Relaxed point defects in Cd2BeO3 (Cmc21)

Each is one defect in a periodic cell, named by the atoms that it adds and removes. Nearby atoms may have rearranged, and its site needn't be the most stable one. Unless it was free, the lattice is the bulk crystal's, which may come from another functional.

One O vacancy (Be12Cd24O35, charge +2), loosely relaxed in r2SCAN:
71
Lattice="0 0 -9.9438 5.0327 8.6704 0 5.0327 -8.6704 0" pbc="T T T"
Cd 3.463 -1.822 -9.926
Cd 6.599 -1.824 -9.925
Cd 1.606 1.017 -9.892
Cd 8.454 1.014 -9.886
O 8.693 -1.15 -9.704
O 1.371 -1.149 -9.707
O 3.659 1.778 -9.71
O 6.404 1.777 -9.708
O 3.681 -4.072 -9.643
O 6.383 -4.074 -9.645
O 5.033 -0.504 -9.152
O 5.032 5.27 -9.155
Be 5.031 -0.883 -7.552
Be 5.032 4.9 -7.554
Cd 1.571 -1.113 -7.456
Cd 8.491 -1.115 -7.454
O 1.347 1.164 -7.522
O 8.715 1.162 -7.51
Cd 3.447 -3.957 -7.383
Cd 6.617 -3.959 -7.384
Cd 3.51 1.83 -7.45
Cd 6.552 1.829 -7.45
Be 5.032 -6.761 -7.285
O 3.66 -1.776 -7.232
O 6.403 -1.777 -7.234
O 3.662 4.01 -7.222
O 6.404 4.009 -7.226
O 5.032 -5.351 -6.684
O 5.03 0.481 -6.656
O 5.032 6.279 -6.664
Be 5.03 -4.919 -5.066
Be 5.03 0.859 -5.06
Be 5.031 6.684 -5.074
Cd 3.474 -1.805 -4.973
Cd 6.589 -1.806 -4.974
Cd 3.5 3.991 -4.966
Cd 6.564 3.989 -4.97
Cd 1.614 1.088 -4.913
Cd 8.452 1.086 -4.923
O 3.664 -4.025 -4.799
O 6.398 -4.027 -4.8
O 1.373 -1.064 -4.775
O 8.69 -1.066 -4.773
O 3.66 1.78 -4.753
O 6.405 1.778 -4.757
O 5.03 -6.315 -4.173
O 5.033 -0.498 -4.165
O 5.034 5.334 -4.171
Cd 3.42 -3.964 -2.563
Cd 6.645 -3.965 -2.564
Be 5.032 -0.887 -2.566
Be 5.032 4.924 -2.581
Be 5.03 -6.654 -2.52
Cd 1.561 -1.066 -2.479
Cd 8.503 -1.065 -2.48
Cd 3.481 1.813 -2.462
Cd 6.585 1.811 -2.466
O 3.666 4.01 -2.273
O 6.399 4.008 -2.275
O 3.658 -1.794 -2.245
O 6.406 -1.795 -2.245
O 1.361 1.148 -2.151
O 8.702 1.148 -2.142
O 5.032 -5.233 -1.683
O 5.032 0.485 -1.686
O 5.032 6.287 -1.695
Be 5.031 -4.537 -0.29
Be 5.03 0.871 -0.089
Be 5.031 6.638 -0.09
Cd 3.481 3.967 -0.014
Cd 6.584 3.967 -0.014

One Cd vacancy (Be12Cd23O36, charge -2), loosely relaxed in r2SCAN:
71
Lattice="0 0 -9.9438 5.0327 8.6704 0 5.0327 -8.6704 0" pbc="T T T"
Cd 3.446 -1.687 -9.929
Cd 6.621 3.881 -9.94
O 3.647 -3.92 -9.751
O 1.326 -1.172 -9.784
O 6.651 1.672 -9.766
O 3.919 1.861 -9.778
O 6.389 -3.957 -9.735
O 8.689 -1.201 -9.686
O 5.047 5.209 -9.168
O 5.02 -6.169 -9.065
O 5.081 -0.467 -9.136
Cd 3.369 1.759 -7.665
Cd 1.477 -0.911 -7.598
Be 5.047 4.88 -7.561
Be 5.03 -6.606 -7.542
Cd 6.579 -4.011 -7.467
Cd 3.432 -3.888 -7.492
Be 5.007 -0.843 -7.536
Cd 6.63 1.76 -7.5
Cd 8.47 -1.129 -7.43
O 3.59 -1.687 -7.254
O 6.354 -1.788 -7.212
O 8.721 1.07 -7.221
O 3.654 3.995 -7.219
O 6.411 3.963 -7.241
O 1.351 1.206 -7.043
O 4.984 0.554 -6.678
O 5.099 6.284 -6.701
O 4.941 -5.214 -6.649
Be 4.963 -4.861 -5.06
Be 5.05 6.629 -5.072
Cd 6.557 -1.875 -4.96
Cd 3.359 -1.709 -4.975
Be 5.022 0.895 -5.045
Cd 8.526 1.021 -4.987
Cd 3.47 3.862 -4.954
Cd 6.634 3.944 -4.973
O 6.402 -4.054 -4.752
O 8.658 -1.182 -4.791
Cd 1.582 1.112 -4.831
O 3.644 -3.897 -4.714
O 6.437 1.749 -4.746
O 1.293 -1.118 -4.628
O 3.706 1.736 -4.582
O 4.893 -6.204 -4.189
O 5.048 -0.521 -4.209
O 5.02 5.233 -4.216
Be 5.012 -6.651 -2.608
Be 5.045 -0.889 -2.602
Be 5.022 4.869 -2.603
Cd 6.575 -4.056 -2.49
Cd 8.489 -1.15 -2.523
O 1.369 1.187 -2.485
Cd 6.671 1.794 -2.473
Cd 3.453 -3.894 -2.44
O 6.396 -1.843 -2.302
O 3.642 -1.706 -2.256
Cd 1.51 -0.955 -2.287
O 8.736 1.026 -2.286
O 3.646 3.988 -2.286
O 6.404 3.984 -2.271
Cd 3.439 1.752 -2.225
O 4.968 -5.3 -1.679
O 5.151 0.448 -1.698
O 5.001 6.224 -1.713
Be 5.021 -4.91 -0.064
Be 5.192 0.898 -0.106
Be 5.04 6.584 -0.098
Cd 6.59 -1.783 -0.036
Cd 8.882 0.983 -0.025
Cd 3.418 3.964 -0.018

One Cd vacancy (Be12Cd23O36, charge -1, atomic moments summing to 0.9 μB), loosely relaxed in r2SCAN:
71
Lattice="0 0 -9.9438 5.0327 8.6704 0 5.0327 -8.6704 0" pbc="T T T"
Cd 3.438 -1.704 -9.915
Cd 6.612 3.879 -9.934
O 1.327 -1.143 -9.801
O 6.649 1.671 -9.754
O 3.919 1.862 -9.797
O 3.659 -3.955 -9.738
O 6.401 -3.988 -9.731
O 8.684 -1.206 -9.683
O 5.062 5.226 -9.163
O 5.014 -6.192 -9.064
O 5.073 -0.47 -9.136
Cd 3.407 1.776 -7.674
Cd 1.474 -0.905 -7.61
Be 5.054 4.888 -7.556
Be 5.011 -6.597 -7.514
Cd 6.59 -4.004 -7.454
Cd 3.42 -3.873 -7.474
Be 5.002 -0.842 -7.535
Cd 6.623 1.765 -7.486
Cd 8.457 -1.141 -7.425
O 3.578 -1.679 -7.251
O 6.345 -1.791 -7.208
O 8.725 1.074 -7.219
O 3.661 4 -7.217
O 6.41 3.965 -7.231
O 1.359 1.236 -7.054
O 4.937 -5.205 -6.657
O 4.982 0.553 -6.676
O 5.107 6.296 -6.699
Be 4.973 -4.855 -5.07
Be 5.049 6.641 -5.077
Cd 6.54 -1.886 -4.957
Cd 3.356 -1.723 -4.97
Be 5.011 0.886 -5.045
Cd 8.491 0.999 -4.979
Cd 3.49 3.879 -4.953
Cd 6.633 3.941 -4.965
Cd 1.579 1.12 -4.854
O 6.41 -4.071 -4.752
O 8.648 -1.186 -4.794
O 3.652 -3.913 -4.701
O 6.419 1.75 -4.737
O 1.291 -1.086 -4.635
O 3.687 1.737 -4.594
O 4.894 -6.226 -4.206
O 5.033 -0.525 -4.205
O 5.04 5.252 -4.213
Be 4.996 -6.647 -2.611
Be 5.042 -0.893 -2.597
O 1.381 1.202 -2.565
Be 5.033 4.878 -2.601
Cd 6.587 -4.059 -2.493
Cd 8.479 -1.166 -2.522
Cd 6.673 1.797 -2.467
Cd 3.454 -3.895 -2.429
O 6.387 -1.856 -2.299
Cd 1.518 -0.966 -2.288
O 8.748 1.022 -2.288
O 3.656 3.991 -2.293
O 6.41 3.985 -2.269
O 3.637 -1.708 -2.243
Cd 3.472 1.767 -2.235
O 4.98 -5.31 -1.682
O 5.158 0.445 -1.698
O 5.004 6.232 -1.712
Be 5.036 -4.908 -0.077
Be 5.193 0.887 -0.107
Be 5.044 6.594 -0.101
Cd 6.58 -1.798 -0.029
Cd 8.833 0.965 -0.015
Cd 3.442 3.98 -0.015

One Be vacancy (Be11Cd24O36, charge -2), relaxed in r2SCAN:
71
Lattice="0 0 -9.9438 5.0327 8.6704 0 5.0327 -8.6704 0" pbc="T T T"
Cd 3.467 -1.723 -9.92
Cd 6.603 -1.719 -9.921
O 3.633 -3.911 -9.83
O 6.434 -3.907 -9.831
O 1.356 -1.116 -9.758
O 8.713 -1.112 -9.753
Cd 1.488 1.136 -9.686
Cd 8.58 1.14 -9.683
O 3.668 1.809 -9.739
O 6.398 1.808 -9.742
O 5.036 -6.051 -9.227
O 5.034 -0.438 -9.119
O 5.033 5.295 -9.148
Cd 3.564 -4.226 -7.581
Cd 6.508 -4.217 -7.581
Cd 1.607 -1.278 -7.487
Cd 8.465 -1.268 -7.484
Be 5.034 -0.984 -7.538
Cd 3.594 1.786 -7.467
Cd 6.466 1.785 -7.469
Be 5.033 4.867 -7.546
O 3.704 -1.952 -7.274
O 6.369 -1.947 -7.276
O 1.681 0.851 -7.336
O 8.384 0.861 -7.332
O 3.658 3.985 -7.243
O 6.411 3.985 -7.247
O 5.032 0.361 -6.603
O 5.034 6.219 -6.636
O 5.04 -5.243 -6.461
Cd 1.485 1.152 -5.194
Cd 8.574 1.154 -5.188
Be 5.033 -4.847 -4.952
Cd 3.45 -1.797 -5.016
Cd 6.616 -1.795 -5.016
Be 5.03 0.846 -5.038
Cd 3.435 3.964 -4.968
Cd 6.629 3.965 -4.97
Be 5.033 6.669 -5.037
O 1.36 -1.087 -4.717
O 8.706 -1.085 -4.719
O 3.647 1.76 -4.748
O 6.413 1.761 -4.746
O 3.646 -3.966 -4.624
O 6.42 -3.963 -4.622
O 5.032 -0.521 -4.17
O 5.033 5.268 -4.199
O 5.033 -6.319 -4.129
Be 5.032 -0.836 -2.569
Be 5.032 4.908 -2.599
Be 5.033 -6.629 -2.511
Cd 1.544 -0.972 -2.458
Cd 8.524 -0.968 -2.46
Cd 3.399 1.802 -2.481
Cd 6.665 1.803 -2.477
Cd 3.422 -3.869 -2.422
Cd 6.647 -3.866 -2.421
O 3.682 4.003 -2.274
O 6.385 4.004 -2.275
O 3.647 -1.68 -2.226
O 6.421 -1.677 -2.227
O 1.349 1.174 -2.086
O 8.717 1.177 -2.084
O 5.035 -5.174 -1.788
O 5.031 0.549 -1.711
O 5.031 6.282 -1.727
Be 5.034 -4.824 -0.213
Be 5.031 0.93 -0.112
Be 5.032 6.669 -0.126
Cd 3.476 3.982 -0.022
Cd 6.59 3.983 -0.023

One Be vacancy (Be11Cd24O36, charge -1, atomic moments summing to 0.9 μB), loosely relaxed in r2SCAN:
71
Lattice="0 0 -9.9438 5.0327 8.6704 0 5.0327 -8.6704 0" pbc="T T T"
O 3.637 -3.917 -9.805
O 6.431 -3.888 -9.835
O 1.366 -1.134 -9.754
O 8.718 -1.108 -9.746
Cd 1.527 1.097 -9.693
Cd 8.556 1.127 -9.697
O 3.67 1.813 -9.744
O 6.399 1.806 -9.746
O 5.061 -6.063 -9.264
O 5.031 -0.442 -9.119
O 5.029 5.29 -9.147
Cd 6.58 -4.095 -7.582
Cd 3.494 -4.109 -7.542
Cd 1.594 -1.249 -7.481
Cd 8.477 -1.217 -7.473
Be 5.033 -0.952 -7.534
Cd 3.591 1.8 -7.467
Cd 6.478 1.794 -7.466
Be 5.029 4.879 -7.542
O 3.697 -1.904 -7.25
O 6.377 -1.895 -7.258
O 1.662 0.886 -7.337
O 8.428 0.923 -7.325
O 3.662 3.993 -7.228
O 6.4 3.992 -7.233
O 5.058 -5.171 -6.554
O 5.034 0.39 -6.607
O 5.028 6.233 -6.639
Cd 1.521 1.105 -5.168
Cd 8.543 1.11 -5.146
Be 5.037 -4.904 -4.956
Cd 3.449 -1.815 -4.995
Cd 6.611 -1.809 -5
Be 5.03 0.843 -5.035
Cd 3.445 3.95 -4.958
Cd 6.602 3.943 -4.958
Be 5.029 6.659 -5.039
O 3.657 -4.02 -4.672
O 6.398 -4.007 -4.655
O 1.361 -1.104 -4.709
O 8.7 -1.103 -4.714
O 3.648 1.755 -4.73
O 6.41 1.75 -4.725
O 5.028 -0.528 -4.177
O 5.029 5.267 -4.197
O 5.042 -6.347 -4.15
Be 5.03 -0.855 -2.583
Be 5.028 4.91 -2.6
Be 5.03 -6.651 -2.514
Cd 1.542 -0.988 -2.454
Cd 8.528 -0.977 -2.459
Cd 3.405 1.792 -2.471
Cd 6.646 1.791 -2.464
Cd 3.414 -3.903 -2.445
Cd 6.645 -3.886 -2.432
O 3.647 -1.722 -2.257
O 6.423 -1.704 -2.259
O 3.675 3.999 -2.282
O 6.384 4.001 -2.278
O 1.346 1.163 -2.064
O 8.712 1.175 -2.082
O 5.031 -5.198 -1.763
O 5.025 0.516 -1.703
O 5.026 6.277 -1.721
Be 5.033 -4.771 -0.197
Be 5.03 0.924 -0.111
Be 5.031 6.66 -0.122
Cd 3.478 -1.724 -0.004
Cd 6.605 -1.693 -0.006
Cd 3.48 3.983 -0.031
Cd 6.584 3.984 -0.023

One interstitial O atom (Be12Cd24O37, charge -2), loosely relaxed in r2SCAN:
73
Lattice="0 0 -9.9438 5.0327 8.6704 0 5.0327 -8.6704 0" pbc="T T T"
Cd 6.56 -2.033 -9.861
O 3.524 1.611 -9.856
Cd 6.594 4.074 -9.868
O 3.71 -3.894 -9.838
Cd 1.318 1.01 -9.847
O 1.279 -1.208 -9.661
O 8.601 -1.041 -9.731
O 6.255 1.879 -9.553
O 6.408 -4.181 -9.406
O 5.042 -0.524 -9.208
O 4.834 5.284 -9.197
O 4.787 -6.277 -9.112
Cd 3.739 -3.903 -7.597
Be 5.044 -0.923 -7.601
Cd 3.395 1.567 -7.597
Be 4.972 4.867 -7.631
Be 4.864 -6.674 -7.519
Cd 8.411 -1.019 -7.469
Cd 1.49 -1.256 -7.428
O 1.238 1.029 -7.362
O 6.551 4.239 -7.425
O 6.371 -1.87 -7.328
Cd 6.481 1.969 -7.311
O 3.905 3.681 -7.302
Cd 6.804 -4.171 -7.168
O 3.634 -1.754 -7.234
O 8.557 1.132 -7.111
O 5.004 0.413 -6.695
O 4.835 6.209 -6.672
O 4.939 -5.341 -6.553
Cd 6.687 4.379 -5.2
Be 4.946 0.801 -5.082
Cd 1.364 0.993 -5.105
Be 4.922 6.642 -5.071
O 7.329 -3.92 -5.041
Cd 6.643 -1.897 -5.041
Cd 3.968 3.492 -4.96
Be 4.688 -5.016 -4.918
Cd 3.575 -1.699 -4.925
O 1.394 -1.211 -4.907
O 5.957 2.055 -4.925
Cd 8.365 1.201 -4.85
O 8.739 -0.967 -4.699
O 3.463 1.337 -4.662
O 4.795 -3.448 -4.479
O 3.215 -5.379 -4.367
O 5.3 -0.467 -4.158
O 5.088 5.333 -4.134
O 5.485 -6.139 -4.024
Cd 6.631 -4.12 -2.93
Cd 6.546 2.094 -2.721
Cd 1.438 -1.183 -2.602
Be 5.149 -0.849 -2.573
Be 5.123 -6.634 -2.524
Cd 3.581 -3.928 -2.525
Cd 8.332 -1.008 -2.455
Be 5.011 4.919 -2.546
Cd 3.36 1.606 -2.419
O 3.614 -1.6 -2.336
O 8.629 1.215 -2.322
O 3.716 3.864 -2.297
O 6.347 -1.922 -2.146
O 1.265 0.959 -2.109
O 6.439 4.196 -2.117
O 5.23 0.574 -1.732
O 4.871 6.319 -1.704
O 5.186 -5.265 -1.629
Be 5.052 -4.909 -0.066
Cd 3.4 -1.689 -0.104
Be 5.053 0.874 -0.125
Cd 8.263 1.139 -0.087
Cd 3.398 3.84 -0.071
Be 4.903 6.662 -0.104

One interstitial O atom (Be12Cd24O37, charge -1, atomic moments summing to 0.9 μB), loosely relaxed in r2SCAN:
73
Lattice="0 0 -9.9438 5.0327 8.6704 0 5.0327 -8.6704 0" pbc="T T T"
Cd 6.623 -1.804 -9.852
Cd 1.405 0.891 -9.859
Cd 6.444 3.987 -9.897
O 3.595 -4.11 -9.84
O 8.714 -0.962 -9.761
O 3.513 1.714 -9.81
O 1.372 -1.305 -9.651
O 6.261 1.765 -9.639
O 6.31 -3.976 -9.487
O 4.907 -0.528 -9.183
O 4.782 5.287 -9.182
O 4.972 -6.297 -9.128
Cd 3.56 -4.144 -7.598
Be 4.998 -0.917 -7.586
Cd 3.329 1.719 -7.558
Be 4.916 4.87 -7.613
Be 4.987 -6.679 -7.524
Cd 8.616 -0.932 -7.505
Cd 1.658 -1.307 -7.411
Cd 6.462 1.796 -7.378
O 6.415 4.076 -7.431
O 6.487 -1.614 -7.334
O 1.261 0.943 -7.297
Cd 6.689 -3.866 -7.238
O 3.749 -1.97 -7.209
O 8.601 1.221 -7.154
O 3.715 3.839 -7.205
O 4.854 0.428 -6.683
O 4.928 6.225 -6.669
O 5.095 -5.322 -6.596
Cd 6.382 4.083 -5.201
Cd 6.81 -1.427 -5.081
Be 4.893 0.81 -5.068
Be 5.015 6.639 -5.068
Be 4.826 -5.046 -4.998
O 7.156 -3.52 -5.012
Cd 1.468 0.814 -5.043
Cd 3.662 -1.995 -4.935
O 1.54 -1.37 -4.852
Cd 8.437 1.359 -4.874
O 6.175 1.81 -4.874
Cd 3.606 3.657 -4.9
O 8.942 -0.852 -4.688
O 3.266 -5.029 -4.58
O 3.505 1.549 -4.648
O 5.098 -3.573 -4.438
O 5.1 -0.513 -4.17
O 4.962 5.304 -4.15
O 5.41 -6.284 -4.12
Cd 6.603 -3.86 -2.737
Be 5.139 -6.659 -2.559
Cd 1.574 -1.268 -2.556
Be 5.074 -0.896 -2.576
Cd 6.42 1.912 -2.625
Be 4.953 4.9 -2.558
Cd 3.481 -4.147 -2.49
Cd 8.5 -0.923 -2.446
Cd 3.27 1.714 -2.396
O 3.684 -1.863 -2.32
O 8.603 1.314 -2.34
O 3.595 3.943 -2.282
O 6.322 4.055 -2.168
O 6.447 -1.718 -2.15
O 1.237 0.88 -2.139
O 5.233 -5.287 -1.668
O 5.001 0.5 -1.722
O 4.929 6.29 -1.702
Be 5.071 -4.919 -0.087
Cd 3.477 -1.916 -0.082
Be 4.945 0.847 -0.119
Cd 8.355 1.233 -0.081
Be 4.953 6.65 -0.104
Cd 3.266 3.915 -0.045

One interstitial Cd atom (Be12Cd25O36, charge +2), loosely relaxed in r2SCAN:
73
Lattice="0 0 -9.9438 5.0327 8.6704 0 5.0327 -8.6704 0" pbc="T T T"
Cd 6.484 -1.664 -9.925
O 6.614 1.46 -9.925
Cd 3.466 4.299 -9.916
O 6.308 -3.926 -9.834
O 3.563 -4.065 -9.672
O 8.692 -1.351 -9.652
O 1.357 -0.896 -9.696
O 3.906 2.08 -9.681
O 5.136 -6.292 -9.171
O 4.825 -0.45 -9.146
O 5.308 5.246 -9.108
Cd 6.645 1.311 -7.753
Be 5.191 -6.627 -7.585
Cd 6.438 -3.855 -7.579
Cd 3.21 -3.849 -7.479
Be 4.881 -0.852 -7.533
Cd 1.6 -0.811 -7.452
Be 5.16 4.889 -7.526
Cd 8.574 -1.323 -7.373
Cd 3.657 2.147 -7.411
O 6.352 -1.662 -7.294
O 8.878 0.97 -7.22
O 1.567 1.348 -7.151
O 3.589 4.342 -7.211
O 3.591 -1.751 -7.114
O 6.337 3.63 -7.138
O 4.971 -5.196 -6.713
O 4.96 0.537 -6.658
O 5.372 6.236 -6.642
Cd 8.15 2.524 -5.788
Be 5.035 0.867 -5.067
Be 5.169 6.574 -5.079
Be 5.029 -4.785 -5.043
Cd 6.319 -1.615 -5.012
Cd 3.28 4.492 -4.957
Cd 3.176 -1.934 -4.881
O 8.549 -1.601 -4.874
Cd 1.915 1.353 -4.903
O 3.477 -4.135 -4.774
O 3.971 2.178 -4.762
Cd 5.973 3.529 -4.806
O 6.211 -3.829 -4.665
O 1.174 -0.834 -4.663
Cd 9.193 0.399 -4.573
O 6.613 1.382 -4.65
O 5.048 -6.273 -4.241
O 4.689 -0.444 -4.193
O 5.217 5.342 -4.092
Be 5.116 -6.631 -2.575
Be 4.822 -0.847 -2.602
Cd 3.193 -4.081 -2.532
Cd 3.682 2.189 -2.473
Be 5.091 4.93 -2.515
Cd 6.331 -3.867 -2.392
Cd 8.473 -1.509 -2.403
Cd 1.571 -0.832 -2.387
Cd 6.781 1.408 -2.397
O 3.548 -1.887 -2.291
O 6.304 -1.626 -2.283
O 8.956 0.811 -2.3
O 1.574 1.375 -2.306
O 6.2 3.687 -2.27
O 3.526 4.369 -2.264
O 4.836 -5.318 -1.706
O 4.817 0.507 -1.717
O 5.264 6.267 -1.621
Be 4.969 0.875 -0.158
Be 4.938 -4.919 -0.105
Cd 3.352 -1.888 -0.038
Cd 8.851 0.833 -0.011
Cd 1.866 1.296 -0.026
Cd 6.571 3.682 -0.017
Be 5.182 6.642 -0.03

One interstitial Be atom (Be13Cd24O36, charge +2), loosely relaxed in r2SCAN:
73
Lattice="0 0 -9.9438 5.0327 8.6704 0 5.0327 -8.6704 0" pbc="T T T"
O 3.65 -3.978 -9.856
O 6.409 -3.975 -9.856
Cd 3.466 -1.712 -9.914
Cd 6.596 -1.71 -9.912
Cd 1.582 1.069 -9.931
Cd 8.479 1.067 -9.93
Cd 3.521 3.919 -9.881
Cd 6.538 3.92 -9.886
O 1.357 -1.116 -9.711
O 8.704 -1.117 -9.708
O 3.66 1.758 -9.666
O 6.402 1.758 -9.669
O 5.03 -6.226 -9.315
O 5.03 -0.482 -9.094
O 5.032 5.285 -9.115
Be 5.03 -6.618 -7.684
Cd 3.392 -3.906 -7.608
Cd 6.668 -3.906 -7.608
Be 5.031 -0.879 -7.494
Be 5.031 4.927 -7.505
Cd 1.558 -1.052 -7.441
Cd 8.503 -1.052 -7.439
Cd 3.478 1.821 -7.412
Cd 6.582 1.82 -7.415
O 1.349 1.173 -7.289
O 8.711 1.173 -7.286
O 3.656 -1.784 -7.161
O 6.406 -1.785 -7.162
O 3.652 4.027 -7.167
O 6.41 4.026 -7.17
O 5.03 -5.176 -6.888
O 5.031 6.3 -6.655
O 5.03 0.491 -6.642
Be 5.026 -4.952 -5.404
Be 5.029 0.878 -5.062
Be 5.029 6.634 -5.057
Cd 1.609 1.015 -5.016
Cd 8.452 1.015 -5.015
Cd 3.476 -1.863 -4.908
Cd 6.584 -1.865 -4.911
Cd 3.431 3.971 -4.912
Cd 6.628 3.973 -4.914
O 3.652 1.786 -4.753
O 6.408 1.786 -4.755
O 1.381 -1.149 -4.732
O 8.678 -1.149 -4.733
O 3.792 -4.132 -4.521
O 6.268 -4.132 -4.519
O 5.03 -6.285 -4.314
O 5.032 -0.49 -4.177
O 5.029 5.262 -4.17
Be 5.033 -4.826 -3.58
Be 5.03 -6.745 -2.578
Be 5.028 -0.815 -2.573
Be 5.03 4.878 -2.567
Cd 1.508 -1.033 -2.478
Cd 8.557 -1.03 -2.48
Cd 3.463 1.78 -2.503
Cd 6.597 1.78 -2.503
O 1.35 1.154 -2.27
O 8.711 1.154 -2.268
Cd 3.185 -3.731 -2.216
Cd 6.881 -3.738 -2.215
O 3.634 -1.654 -2.243
O 6.426 -1.651 -2.247
O 3.717 3.948 -2.221
O 6.348 3.95 -2.228
O 5.03 -5.123 -2.026
O 5.03 0.523 -1.66
O 5.031 6.251 -1.681
Be 5.03 -4.846 -0.205
Be 5.03 0.89 -0.057
Be 5.029 6.645 -0.077

O in place of one Cd atom (Be12Cd23O37, charge +2), loosely relaxed in r2SCAN:
72
Lattice="0 0 -9.9438 5.0327 8.6704 0 5.0327 -8.6704 0" pbc="T T T"
Cd 3.568 -1.89 -9.866
Cd 8.631 1.071 -9.867
Cd 3.455 3.966 -9.86
O 1.423 -1.329 -9.811
O 1.409 1.459 -9.835
O 6.437 1.802 -9.753
O 6.427 -3.929 -9.744
O 3.752 -4.156 -9.608
O 8.762 -1.114 -9.618
O 2.677 1.819 -9.534
O 5.461 -6.368 -9.177
O 5.133 -0.472 -9.176
O 5.053 5.231 -9.17
Cd 1.492 -1.067 -7.631
Be 5.053 -0.854 -7.553
Be 5.053 4.888 -7.554
Cd 6.577 -3.912 -7.462
Cd 6.523 1.861 -7.481
Be 5.084 -6.727 -7.381
Cd 3.443 -3.95 -7.373
Cd 8.485 -1.079 -7.378
O 8.677 1.188 -7.414
O 3.65 3.934 -7.363
O 3.633 -1.715 -7.327
Cd 3.294 1.726 -7.254
O 6.384 -1.75 -7.175
O 6.392 4.013 -7.206
O 1.253 1.001 -6.915
O 5.068 -5.294 -6.708
O 5.007 0.521 -6.682
O 5.056 6.26 -6.668
Be 5.014 -4.877 -5.107
Be 4.997 0.89 -5.062
Cd 8.395 1.135 -5.089
Be 5.002 6.644 -5.06
Cd 3.403 -1.722 -5.04
Cd 3.424 3.916 -5.049
O 3.648 -3.942 -4.857
Cd 6.554 -1.812 -4.914
Cd 6.55 4.038 -4.942
O 8.673 -1.046 -4.85
O 3.572 1.747 -4.788
O 6.389 -4.022 -4.744
Cd 1.404 0.962 -4.744
O 6.341 1.818 -4.746
O 1.323 -1.233 -4.543
O 4.859 -6.226 -4.194
O 4.973 -0.471 -4.176
O 4.88 5.261 -4.172
Be 4.981 -6.607 -2.577
Cd 3.533 -3.916 -2.591
Cd 8.56 -0.991 -2.583
Be 5.033 -0.871 -2.583
Be 5.005 4.907 -2.565
Cd 6.696 -3.943 -2.506
O 1.332 1.12 -2.53
Cd 3.426 1.755 -2.485
Cd 6.628 1.881 -2.506
O 6.453 -1.726 -2.316
O 6.45 4.088 -2.314
O 3.721 -1.773 -2.171
Cd 1.602 -1.086 -2.22
O 8.702 1.174 -2.141
O 3.714 3.908 -2.129
O 5.078 -5.234 -1.719
O 5.053 0.54 -1.693
O 4.914 6.265 -1.703
Be 5.13 -4.783 -0.188
Be 5.435 0.681 -0.197
Cd 6.727 -1.793 -0.062
Cd 6.674 4.022 -0.056
Be 5.008 6.608 -0.11

O in place of one Cd atom (Be12Cd23O37, charge -2), loosely relaxed in r2SCAN:
72
Lattice="0 0 -9.9438 5.0327 8.6704 0 5.0327 -8.6704 0" pbc="T T T"
Cd 3.501 -1.768 -9.886
O 1.387 -1.319 -9.855
O 6.394 -3.908 -9.801
O 6.726 1.633 -9.764
O 4.041 1.93 -9.758
O 3.684 -3.991 -9.643
O 8.715 -1.322 -9.617
O 0.835 1.372 -9.594
O 5.102 5.14 -9.183
O 5.099 -0.46 -9.143
O 5.233 -6.077 -8.948
Cd 1.392 -0.72 -7.771
Cd 3.36 1.803 -7.689
Be 5.068 4.89 -7.568
Cd 6.523 -4 -7.494
Be 4.979 -0.813 -7.541
Cd 6.655 1.744 -7.482
Be 5.051 -6.589 -7.407
Cd 3.328 -3.794 -7.403
Cd 8.439 -1.18 -7.38
O 3.517 -1.594 -7.286
O 8.769 1.066 -7.252
O 6.293 -1.79 -7.197
O 6.374 3.924 -7.196
O 3.612 4.06 -7.238
O 1.374 1.293 -6.899
O 4.966 0.585 -6.688
O 5.189 6.319 -6.741
O 4.872 -5.173 -6.639
Be 4.922 -4.828 -5.052
Be 5.071 6.627 -5.108
Cd 6.493 -1.881 -4.958
Cd 3.282 -1.637 -5.011
Be 5.016 0.909 -5.05
Cd 8.56 1.003 -4.996
Cd 3.433 3.874 -4.983
O 8.626 -1.212 -4.884
Cd 6.605 3.918 -4.94
O 3.604 -3.831 -4.755
Cd 1.604 1.135 -4.754
O 6.462 1.718 -4.765
O 6.366 -4.055 -4.734
O 3.742 1.775 -4.552
O 1.243 -1.106 -4.545
O 4.831 -6.156 -4.163
O 4.997 -0.51 -4.211
O 4.994 5.231 -4.239
Be 4.992 -6.651 -2.596
Cd 8.514 -1.2 -2.63
Be 5.032 -0.893 -2.608
Be 4.998 4.858 -2.623
Cd 6.553 -4.081 -2.484
Cd 3.439 -3.891 -2.501
O 1.38 1.222 -2.522
Cd 6.677 1.775 -2.506
O 6.404 -1.842 -2.354
O 8.733 0.978 -2.335
O 3.627 3.982 -2.292
O 6.398 3.968 -2.292
O 3.662 -1.724 -2.206
Cd 1.519 -0.932 -2.225
Cd 3.436 1.76 -2.18
O 5.161 0.445 -1.696
O 4.968 6.2 -1.732
O 4.912 -5.306 -1.642
Be 5.043 -4.84 -0.084
Cd 6.614 -1.736 -0.095
Be 5.232 0.893 -0.105
Cd 8.813 0.871 -0.061
Be 5.054 6.498 -0.114
Cd 6.659 3.837 -0.011
Cd 3.415 4 -0.021
